Relaxed structures from a DFT study of these cases:
- a Ge dangling bond (backed by three Ge) with added OH near the interface of Al2O3 on Ge(001)
- a Ge dangling bond (backed by three Ge) near the interface of Al2O3 on Ge(001)

They can include metastable forms and reference structures, such as a clean host or a free molecule. Learned potentials proposed many of the starting structures, and made any amorphous part.

A periodic cell (Al52Ge96H4O91), relaxed in r2SCAN:
243
Lattice="11.3521 0 0 0 11.3521 0 0.9681 0.4424 29.8057" pbc="T T T"
O 8.523 8.783 0.095
Ge 5.066 10.531 0.432
Ge 2.147 1.932 0.478
Ge 4.455 4.2 0.452
Ge 7.51 1.41 0.687
Ge 1.191 6.561 0.819
Ge 7.496 7.446 0.808
Ge 10.748 4.87 0.861
Ge 9.906 9.71 0.872
Ge 3.396 0.289 1.877
Ge 6.017 2.925 1.915
Ge 0.416 2.966 1.958
Ge 3.164 5.716 1.951
Ge 5.882 8.778 1.998
Ge 8.882 5.848 2.083
Ge 0.29 8.476 2.051
Ge 8.823 0.066 2.194
Ge 1.8 10.113 3.218
Ge 4.521 7.237 3.346
Ge 10.338 1.536 3.407
Ge 7.388 4.393 3.366
Ge 4.672 1.578 3.488
Ge 1.835 4.304 3.48
Ge 7.383 10.001 3.544
Ge 10.243 7.224 3.606
Ge 0.41 0.114 4.792
Ge 8.851 2.969 4.786
Ge 5.988 5.84 4.788
Ge 3.124 8.67 4.763
Ge 6.019 0.123 4.909
Ge 3.219 2.932 4.917
Ge 0.363 5.738 4.869
Ge 8.82 8.636 4.967
Ge 1.739 7.236 6.242
Ge 4.557 10.045 6.244
Ge 1.776 1.513 6.292
Ge 7.458 1.557 6.272
Ge 4.612 4.415 6.266
Ge 10.26 4.357 6.258
Ge 7.391 7.193 6.306
Ge 10.296 10.09 6.26
Ge 8.878 0.145 7.691
Ge 0.319 2.945 7.675
Ge 6.023 2.981 7.678
Ge 3.171 5.823 7.666
Ge 8.847 5.776 7.681
Ge 0.315 8.633 7.678
Ge 5.974 8.646 7.68
Ge 3.18 11.446 7.699
Ge 4.599 1.541 9.103
Ge 10.272 1.556 9.126
Ge 1.739 4.389 9.087
Ge 7.446 4.37 9.105
Ge 4.569 7.235 9.098
Ge 10.242 7.213 9.116
Ge 1.737 10.046 9.086
Ge 7.418 10.067 9.09
Ge 3.124 2.928 10.508
Ge 8.837 2.955 10.54
Ge 6.019 5.817 10.464
Ge 11.68 5.803 10.539
Ge 3.129 8.633 10.5
Ge 8.812 8.638 10.528
Ge 0.352 11.482 10.498
Ge 6.039 11.506 10.542
Ge 4.587 4.389 11.818
Ge 4.536 10.073 11.872
Ge 10.252 10.107 11.881
Ge 1.714 1.515 12.001
Ge 7.461 1.557 12.018
Ge 10.279 4.341 11.952
Ge 7.374 7.208 11.955
Ge 1.723 7.264 11.972
Ge 5.951 3.034 13.309
Ge 3.198 5.772 13.253
Ge 8.85 5.776 13.325
Ge 5.89 8.663 13.304
Ge 11.64 8.758 13.349
Ge 3.16 11.424 13.393
Ge 8.976 11.509 13.414
Ge 11.578 2.856 13.454
Ge 1.821 4.31 14.635
Ge 7.376 10.089 14.599
Ge 4.662 1.488 14.73
Ge 10.208 7.305 14.691
Ge 7.458 4.332 14.772
Ge 4.483 7.211 14.756
Ge 1.647 10.155 14.915
Ge 10.134 1.634 15.145
Ge 11.78 5.875 15.83
Ge 6.466 0.491 15.977
Ge 6.266 6.063 15.992
Ge 8.566 8.576 16.035
Ge 3.113 2.787 16.105
Ge 2.775 8.361 16.153
Ge 7.924 2.487 16.366
Ge 0.566 0.442 16.565
O 7.47 7.242 16.675
O 1.503 7.053 16.83
H 11.053 5.176 16.992
O 1.767 1.909 17.085
O 6.364 3.147 17.368
O 9.092 9.503 17.39
H 5.975 11.524 17.378
O 3.577 9.145 17.457
O 3.574 3.55 17.647
O 5.773 5.852 17.72
O 8.694 2.333 18.043
O 11.698 11.004 18.082
O 6.461 9.154 18.196
Al 5.232 4.228 18.397
Al 1.828 3.145 18.572
Al 0.987 6.762 18.596
Al 6.577 7.352 18.555
Al 4.767 9.19 18.69
O 1.672 5.087 18.816
Al 7.03 2.408 18.965
O 11.395 3.058 18.97
Al 8.327 9.37 18.993
O 5.759 1.271 19.205
O 1.258 8.337 19.181
O 10.74 6.212 19.33
O 8.119 7.576 19.398
Al 11.682 9.787 19.387
Al 9.853 2.217 19.524
O 5.027 7.685 19.57
O 6.576 3.937 19.739
O 4.343 4.783 19.821
O 10.046 9.165 19.842
O 4.433 10.409 19.925
Al 11.183 4.577 20.027
O 7.677 10.652 20.052
O 2.466 3.002 20.227
Al 5.997 11.304 20.231
O 8.094 1.877 20.321
Al 2.691 4.915 20.345
Al 9.776 7.435 20.329
O 10.247 0.692 20.546
O 9.741 3.74 20.665
O 1.335 10.705 20.7
Al 5.585 4.429 21.144
O 2.938 6.563 21.107
Al 3.075 10.498 21.091
O 1.037 4.951 21.287
Al 4.502 7.502 21.265
Al 8.539 11.657 21.336
Al 8.369 3.119 21.576
Al 11.591 0.439 21.664
O 5.646 6.138 21.68
O 11.169 7.372 21.73
O 8.768 6.966 21.814
Al 2.664 2.408 21.895
O 3.417 0.67 22.035
Al 1.384 6.583 21.96
O 3.486 8.999 21.986
O 6.224 11.536 22.006
O 4.482 3.346 22.082
O 6.227 8.536 22.092
O 0.925 1.891 22.345
O 7.225 4.2 22.326
Al 7.058 7.003 22.264
O 8.773 1.671 22.549
O 8.479 10.339 22.67
Al 4.873 0.626 23.095
Al 10.031 7.087 23.053
Al 6.729 9.895 23.1
O 11.222 10.88 23.16
O 2.483 3.296 23.517
O 1.704 6.638 23.628
Al 3.825 9.079 23.737
Al 4.208 3.488 23.843
O 7.351 6.469 23.941
O 5.072 10.39 23.877
Al 9.714 10.232 23.991
Al 0.839 2.695 24.107
Al 7.069 4.585 24.076
O 10.38 5.756 24.216
O 9.969 8.427 24.183
Al 8.809 1.818 24.257
O 4.779 1.867 24.325
O 4.438 7.612 24.331
O 10.254 2.872 24.398
O 5.283 4.785 24.49
O 7.336 2.751 24.58
O 2.527 9.972 24.62
Al 1.004 10.893 24.559
Al 12.118 5.86 24.77
O 7.114 9.175 24.83
O 8.949 11.567 24.999
O 1.258 1.215 25.062
O 12.155 4.206 25.348
Al 9.874 4.377 25.329
Al 7.636 7.521 25.345
Al 4.952 6.374 25.378
O 8.11 4.723 25.62
O 11.165 10.04 25.575
Al 10.721 8.218 25.962
Al 4.938 1.626 26.129
O 6.441 0.472 26.247
O 12.007 6.895 26.208
Al 6.337 10.053 26.245
Al 7.275 3.258 26.327
Al 3.195 10.08 26.346
O 3.664 0.456 26.445
O 3.21 2.851 26.429
O 9.029 7.649 26.404
O 6.359 6.917 26.452
Al 2.106 1.468 26.711
O 3.88 5.854 26.663
Al 8.298 11.704 26.737
O 5.623 3.148 26.882
O 2.737 8.441 26.943
O 8.414 2.134 26.981
O 10.213 3.982 27.006
O 4.847 9.539 26.952
Al 11.983 4.053 27.234
Al 2.256 6.718 27.248
O 1.625 10.961 27.206
O 7.858 9.992 27.307
Al 3.736 4.184 27.405
Al 11.227 10.561 27.424
O 11.972 2.293 27.495
O 9.965 11.756 27.525
Al 10.097 2.227 27.729
O 10.68 8.904 27.669
O 2.037 4.919 27.774
Al 8.939 8.695 27.912
Al 6.396 6.837 28.257
Al 3.89 8.598 28.4
O 6.317 5.203 28.88
O 8.002 7.486 28.889
H 5.57 10.483 28.892
Al 2.119 11.04 28.949
O 2.622 1.358 28.951
H 10.245 4.62 29
O 11.146 4.983 28.988
O 2.581 7.258 28.953
O 5.246 7.778 29.078
O 4.081 3.685 29.335
O 11.749 10.827 29.298
O 9.622 2.607 29.416
O 3.258 9.894 29.416
O 7.36 0.714 29.681

A periodic cell (Al52Ge96H4O91), relaxed in r2SCAN:
243
Lattice="11.3521 0 0 0 11.3521 0 0.9681 0.4424 29.8057" pbc="T T T"
O 8.533 8.728 0.083
Ge 5.02 10.576 0.419
Ge 2.056 1.942 0.508
Ge 4.4 4.229 0.485
Ge 7.484 1.427 0.686
Ge 10.532 4.988 0.713
Ge 1.09 6.57 0.834
Ge 7.468 7.431 0.836
Ge 9.878 9.701 0.875
Ge 0.24 3.031 1.812
Ge 3.353 0.321 1.893
Ge 5.986 2.948 1.92
Ge 3.086 5.751 1.953
Ge 5.836 8.801 1.967
Ge 0.243 8.493 2.092
Ge 8.768 0.06 2.187
Ge 8.837 5.888 2.185
Ge 1.749 10.147 3.23
Ge 4.464 7.271 3.333
Ge 10.272 1.574 3.365
Ge 1.702 4.318 3.41
Ge 7.322 4.423 3.399
Ge 4.624 1.618 3.495
Ge 7.316 10.016 3.541
Ge 10.187 7.28 3.664
Ge 0.351 0.164 4.775
Ge 8.793 2.983 4.786
Ge 5.915 5.872 4.795
Ge 3.076 8.698 4.764
Ge 5.966 0.15 4.909
Ge 3.12 2.968 4.876
Ge 0.304 5.762 4.872
Ge 8.752 8.685 4.997
Ge 4.525 4.442 6.247
Ge 1.692 7.256 6.24
Ge 4.51 10.066 6.246
Ge 1.723 1.54 6.287
Ge 7.405 1.576 6.277
Ge 10.208 4.372 6.257
Ge 7.333 7.214 6.314
Ge 10.242 10.139 6.263
Ge 3.13 0.117 7.693
Ge 8.828 0.177 7.704
Ge 0.271 2.968 7.677
Ge 5.954 3.006 7.66
Ge 3.117 5.848 7.673
Ge 8.797 5.794 7.679
Ge 0.264 8.662 7.666
Ge 5.925 8.669 7.687
Ge 4.551 1.56 9.099
Ge 10.229 1.58 9.132
Ge 1.692 4.409 9.091
Ge 7.391 4.386 9.095
Ge 10.197 7.233 9.109
Ge 4.524 7.254 9.1
Ge 1.69 10.065 9.081
Ge 7.376 10.086 9.095
Ge 5.997 0.174 10.54
Ge 3.082 2.946 10.508
Ge 8.79 2.976 10.537
Ge 5.977 5.835 10.462
Ge 11.637 5.824 10.538
Ge 3.086 8.653 10.497
Ge 8.773 8.655 10.53
Ge 11.662 11.499 10.499
Ge 4.552 4.401 11.817
Ge 10.239 4.357 11.949
Ge 4.5 10.087 11.869
Ge 10.219 10.12 11.884
Ge 1.677 1.527 12.002
Ge 7.427 1.569 12.015
Ge 7.339 7.219 11.953
Ge 1.689 7.279 11.971
Ge 5.925 3.05 13.306
Ge 3.165 5.783 13.251
Ge 8.816 5.787 13.325
Ge 5.859 8.675 13.3
Ge 11.615 8.772 13.351
Ge 3.132 11.438 13.391
Ge 8.94 11.518 13.416
Ge 11.542 2.87 13.455
Ge 1.795 4.316 14.636
Ge 7.345 10.092 14.604
Ge 4.646 1.497 14.722
Ge 10.185 7.31 14.683
Ge 7.445 4.324 14.775
Ge 4.466 7.21 14.752
Ge 1.636 10.156 14.918
Ge 10.119 1.627 15.152
Ge 11.757 5.882 15.828
Ge 6.442 0.496 15.981
Ge 6.254 6.059 15.985
Ge 8.552 8.578 16.028
Ge 3.104 2.793 16.099
Ge 2.77 8.36 16.154
Ge 7.928 2.473 16.377
Ge 0.564 0.436 16.568
O 7.462 7.237 16.672
O 1.488 7.057 16.827
H 11.032 5.191 16.997
O 1.767 1.907 17.086
O 6.377 3.131 17.38
O 9.1 9.499 17.38
H 5.932 11.525 17.374
O 3.579 9.12 17.469
O 3.583 3.544 17.643
O 5.773 5.843 17.716
O 8.703 2.314 18.062
O 11.713 10.99 18.086
O 6.476 9.148 18.196
Al 5.248 4.218 18.395
Al 6.6 7.341 18.542
Al 1.84 3.135 18.571
Al 0.992 6.747 18.59
Al 4.783 9.167 18.688
O 1.686 5.076 18.809
Al 7.049 2.401 18.985
O 11.409 3.046 18.983
Al 8.35 9.361 18.988
O 5.776 1.267 19.226
O 1.273 8.313 19.198
O 10.75 6.195 19.333
O 8.14 7.565 19.388
Al 11.7 9.768 19.384
Al 9.866 2.205 19.539
O 5.06 7.667 19.575
O 6.61 3.946 19.732
O 4.365 4.761 19.829
O 10.064 9.151 19.835
O 4.456 10.383 19.929
Al 11.197 4.565 20.036
O 7.707 10.642 20.051
O 2.492 2.994 20.224
Al 6.023 11.28 20.222
Al 2.708 4.911 20.333
Al 9.783 7.422 20.328
O 8.105 1.874 20.355
O 10.261 0.681 20.556
O 9.767 3.724 20.687
O 1.359 10.685 20.696
Al 5.623 4.41 21.137
O 2.956 6.56 21.082
Al 3.096 10.461 21.09
O 1.059 4.951 21.285
Al 4.527 7.48 21.264
Al 8.543 11.649 21.357
Al 8.407 3.104 21.614
Al 11.617 0.426 21.654
O 5.651 6.107 21.704
O 11.167 7.367 21.723
O 8.774 6.953 21.817
Al 2.728 2.374 21.872
Al 1.397 6.602 21.926
O 3.45 0.636 22.021
O 3.514 8.973 22.003
O 6.27 11.509 21.997
O 4.569 3.28 22.065
O 6.248 8.493 22.117
O 0.966 1.88 22.326
O 7.26 4.193 22.349
Al 7.072 6.957 22.29
O 8.821 1.656 22.583
O 8.503 10.319 22.685
Al 4.91 0.582 23.067
Al 10.035 7.082 23.056
Al 6.765 9.847 23.121
O 11.271 10.87 23.156
O 2.58 3.231 23.502
O 1.725 6.688 23.588
Al 4.302 3.44 23.815
Al 3.856 9.045 23.759
O 5.112 10.357 23.87
O 7.401 6.415 23.96
Al 9.763 10.226 23.981
Al 0.904 2.667 24.052
Al 7.114 4.563 24.111
O 10.39 5.758 24.225
O 9.999 8.429 24.185
O 4.836 1.81 24.32
Al 8.867 1.811 24.297
O 4.439 7.576 24.389
O 10.299 2.866 24.454
O 5.306 4.752 24.536
O 7.377 2.74 24.588
O 2.589 9.992 24.639
Al 1.05 10.889 24.558
Al 12.138 5.902 24.722
O 7.139 9.093 24.847
O 9.028 11.543 25.006
O 1.328 1.209 25.055
O 0.877 4.216 25.187
Al 9.944 4.383 25.394
Al 4.892 6.321 25.448
Al 7.644 7.441 25.384
O 11.218 10.044 25.582
O 8.169 4.69 25.688
Al 10.718 8.227 25.948
Al 5.183 1.443 26.061
O 12.016 6.945 26.145
O 6.584 11.702 26.195
Al 7.31 3.218 26.345
Al 6.427 9.942 26.29
O 9.049 7.599 26.422
Al 3.247 10.114 26.363
O 3.73 0.549 26.456
O 6.334 6.86 26.477
O 2.766 3.073 26.67
O 3.751 5.853 26.723
Al 8.397 11.644 26.745
Al 2.135 1.407 26.765
O 5.662 2.952 26.831
O 8.523 2.123 26.926
Al 0.947 3.801 26.953
O 2.752 8.478 26.964
O 4.879 9.57 26.966
O 10.471 4.054 27.069
O 1.698 10.942 27.227
Al 2.12 6.809 27.292
O 7.927 9.926 27.335
Al 11.27 10.543 27.437
O 11.934 2.136 27.476
Al 3.471 4.326 27.63
O 9.986 11.71 27.591
O 10.719 8.884 27.655
Al 10.149 2.223 27.778
O 1.771 5.048 27.905
Al 8.996 8.62 27.964
H 10.495 5.112 28.339
Al 6.386 6.808 28.287
Al 3.874 8.591 28.437
O 6.231 5.165 28.865
O 7.969 7.462 28.918
H 5.54 10.542 28.869
O 2.619 1.338 28.97
O 2.528 7.323 28.982
Al 2.139 11.016 28.997
O 10.533 5.768 29.081
O 5.226 7.754 29.082
O 11.774 10.778 29.308
O 9.635 2.585 29.438
O 3.963 3.752 29.372
O 3.304 9.902 29.462
O 7.313 0.763 29.663

A periodic cell (Al52Ge96H4O91), relaxed in HSE06:
243
Lattice="11.3521 0 0 0 11.3521 0 0.9681 0.4424 29.8057" pbc="T T T"
O 8.541 8.732 0.079
Ge 5.009 10.571 0.441
Ge 2.052 1.949 0.51
Ge 4.389 4.238 0.485
Ge 7.471 1.43 0.678
Ge 10.534 4.992 0.73
Ge 1.089 6.582 0.827
Ge 7.475 7.444 0.823
Ge 9.878 9.709 0.861
Ge 0.248 3.044 1.827
Ge 3.343 0.326 1.901
Ge 5.981 2.957 1.917
Ge 3.082 5.761 1.955
Ge 5.846 8.804 1.977
Ge 0.242 8.505 2.088
Ge 8.771 0.072 2.178
Ge 8.834 5.902 2.187
Ge 1.747 10.153 3.232
Ge 4.467 7.277 3.336
Ge 10.273 1.582 3.366
Ge 1.705 4.332 3.417
Ge 7.319 4.43 3.397
Ge 4.622 1.627 3.496
Ge 7.324 10.028 3.542
Ge 10.187 7.292 3.664
Ge 0.35 0.171 4.777
Ge 8.793 2.992 4.783
Ge 5.915 5.878 4.797
Ge 3.077 8.706 4.764
Ge 5.968 0.161 4.907
Ge 3.122 2.979 4.878
Ge 0.305 5.774 4.873
Ge 8.756 8.697 5
Ge 1.695 7.265 6.242
Ge 4.513 10.075 6.244
Ge 1.723 1.549 6.287
Ge 7.407 1.586 6.277
Ge 4.528 4.449 6.251
Ge 10.208 4.381 6.255
Ge 7.335 7.223 6.313
Ge 10.245 10.149 6.267
Ge 3.133 0.125 7.693
Ge 8.829 0.186 7.706
Ge 0.272 2.977 7.676
Ge 5.956 3.013 7.663
Ge 8.798 5.802 7.679
Ge 3.118 5.856 7.675
Ge 0.266 8.669 7.669
Ge 5.927 8.678 7.687
Ge 4.554 1.567 9.101
Ge 10.231 1.59 9.133
Ge 1.694 4.417 9.093
Ge 7.393 4.394 9.097
Ge 10.2 7.24 9.111
Ge 4.525 7.262 9.102
Ge 1.694 10.073 9.082
Ge 7.378 10.093 9.097
Ge 6 0.181 10.543
Ge 11.666 0.157 10.497
Ge 3.083 2.952 10.51
Ge 8.791 2.984 10.539
Ge 5.979 5.843 10.463
Ge 11.639 5.831 10.542
Ge 3.087 8.659 10.501
Ge 8.775 8.661 10.533
Ge 4.555 4.408 11.816
Ge 4.504 10.093 11.871
Ge 10.224 10.127 11.882
Ge 1.679 1.534 12.005
Ge 7.43 1.575 12.02
Ge 10.243 4.361 11.952
Ge 7.342 7.224 11.958
Ge 1.689 7.285 11.976
Ge 5.927 3.058 13.307
Ge 3.166 5.786 13.253
Ge 8.82 5.79 13.329
Ge 5.86 8.678 13.303
Ge 11.617 8.783 13.355
Ge 3.136 11.445 13.39
Ge 8.947 11.525 13.415
Ge 11.542 2.873 13.458
Ge 1.792 4.321 14.639
Ge 7.35 10.1 14.597
Ge 4.644 1.509 14.72
Ge 10.183 7.322 14.686
Ge 7.446 4.33 14.78
Ge 4.469 7.211 14.753
Ge 1.648 10.16 14.919
Ge 10.123 1.626 15.155
Ge 11.764 5.901 15.831
Ge 6.448 0.509 15.97
Ge 6.256 6.065 15.995
Ge 8.545 8.585 16.032
Ge 3.098 2.797 16.104
Ge 2.779 8.362 16.159
Ge 7.93 2.482 16.378
Ge 0.574 0.438 16.564
O 7.452 7.252 16.668
O 1.504 7.065 16.82
H 11.043 5.223 17.011
O 1.765 1.908 17.081
O 6.378 3.137 17.381
O 9.095 9.498 17.381
H 5.94 11.518 17.358
O 3.597 9.114 17.467
O 3.579 3.542 17.644
O 5.787 5.844 17.721
O 8.706 2.329 18.054
O 11.717 10.983 18.072
O 6.482 9.152 18.209
Al 5.255 4.218 18.399
Al 6.606 7.348 18.546
Al 1.843 3.14 18.572
Al 0.99 6.746 18.585
Al 4.789 9.169 18.692
O 1.688 5.08 18.802
Al 7.051 2.396 18.976
O 11.412 3.052 18.98
Al 8.36 9.359 18.991
O 5.799 1.242 19.206
O 1.266 8.312 19.184
O 10.752 6.194 19.328
O 8.147 7.565 19.385
Al 11.703 9.769 19.374
Al 9.867 2.214 19.537
O 5.066 7.669 19.575
O 6.6 3.929 19.736
O 4.366 4.765 19.827
O 10.071 9.148 19.83
O 4.463 10.382 19.93
Al 11.2 4.567 20.028
O 7.722 10.639 20.055
O 2.494 3 20.224
Al 6.038 11.269 20.217
O 8.115 1.873 20.342
Al 2.708 4.914 20.326
Al 9.79 7.422 20.326
O 10.273 0.69 20.555
O 9.765 3.728 20.675
O 1.367 10.683 20.69
Al 5.62 4.413 21.137
O 2.953 6.563 21.076
Al 3.104 10.461 21.088
O 1.062 4.952 21.273
Al 4.526 7.48 21.26
Al 8.556 11.653 21.35
Al 11.63 0.426 21.648
Al 8.403 3.108 21.599
O 5.652 6.111 21.698
O 11.163 7.356 21.717
O 8.774 6.96 21.816
Al 2.735 2.378 21.87
Al 1.394 6.596 21.917
O 3.457 0.638 22.012
O 3.521 8.974 22.003
O 6.27 11.501 21.991
O 4.568 3.284 22.061
O 6.25 8.491 22.118
O 0.98 1.877 22.323
O 7.261 4.201 22.336
Al 7.073 6.957 22.287
O 8.821 1.664 22.569
O 8.508 10.325 22.677
Al 4.913 0.578 23.057
Al 10.036 7.082 23.052
Al 6.769 9.85 23.109
O 11.285 10.871 23.15
O 2.587 3.228 23.5
O 1.713 6.68 23.577
Al 4.309 3.436 23.81
Al 3.866 9.045 23.758
O 5.119 10.357 23.863
Al 0.911 2.666 24.046
O 7.399 6.415 23.956
Al 9.774 10.228 23.963
Al 7.114 4.565 24.098
O 10.388 5.762 24.224
O 10.007 8.434 24.174
O 4.84 1.805 24.309
Al 8.876 1.815 24.283
O 10.308 2.868 24.436
O 4.432 7.574 24.392
O 5.306 4.75 24.532
O 7.382 2.742 24.557
O 2.599 9.999 24.635
Al 1.058 10.891 24.556
Al 12.132 5.906 24.718
O 7.137 9.092 24.836
O 1.332 1.212 25.049
O 9.041 11.544 24.982
O 0.875 4.219 25.177
Al 9.947 4.377 25.38
Al 4.89 6.318 25.447
Al 7.636 7.443 25.377
O 11.225 10.044 25.572
O 8.172 4.68 25.668
Al 10.714 8.231 25.934
Al 5.19 1.439 26.049
O 12.019 6.958 26.133
O 6.592 11.7 26.17
Al 7.319 3.205 26.311
Al 6.426 9.946 26.273
O 9.043 7.605 26.406
Al 3.25 10.125 26.359
O 3.728 0.562 26.456
O 6.331 6.861 26.474
O 2.757 3.084 26.683
O 3.746 5.856 26.724
Al 8.406 11.639 26.711
Al 2.131 1.415 26.757
O 5.685 2.935 26.815
O 8.54 2.115 26.876
Al 0.938 3.805 26.943
O 2.755 8.49 26.962
O 4.88 9.585 26.953
O 10.468 4.053 27.055
O 1.696 10.952 27.216
Al 2.12 6.823 27.283
O 7.925 9.932 27.315
Al 11.268 10.543 27.423
O 11.928 2.141 27.463
Al 3.44 4.346 27.641
O 10.707 8.889 27.638
O 9.985 11.708 27.572
Al 10.144 2.218 27.758
O 1.753 5.063 27.893
Al 8.986 8.627 27.942
Al 6.38 6.819 28.284
H 10.494 5.085 28.359
Al 3.869 8.602 28.431
O 6.221 5.186 28.879
O 7.963 7.48 28.913
H 5.536 10.522 28.894
O 2.595 1.347 28.985
O 2.525 7.327 28.977
Al 2.132 11.024 28.984
O 10.516 5.724 29.11
O 5.221 7.769 29.07
O 11.771 10.771 29.291
O 9.603 2.571 29.408
O 3.95 3.763 29.378
O 3.295 9.913 29.449
O 7.285 0.767 29.697
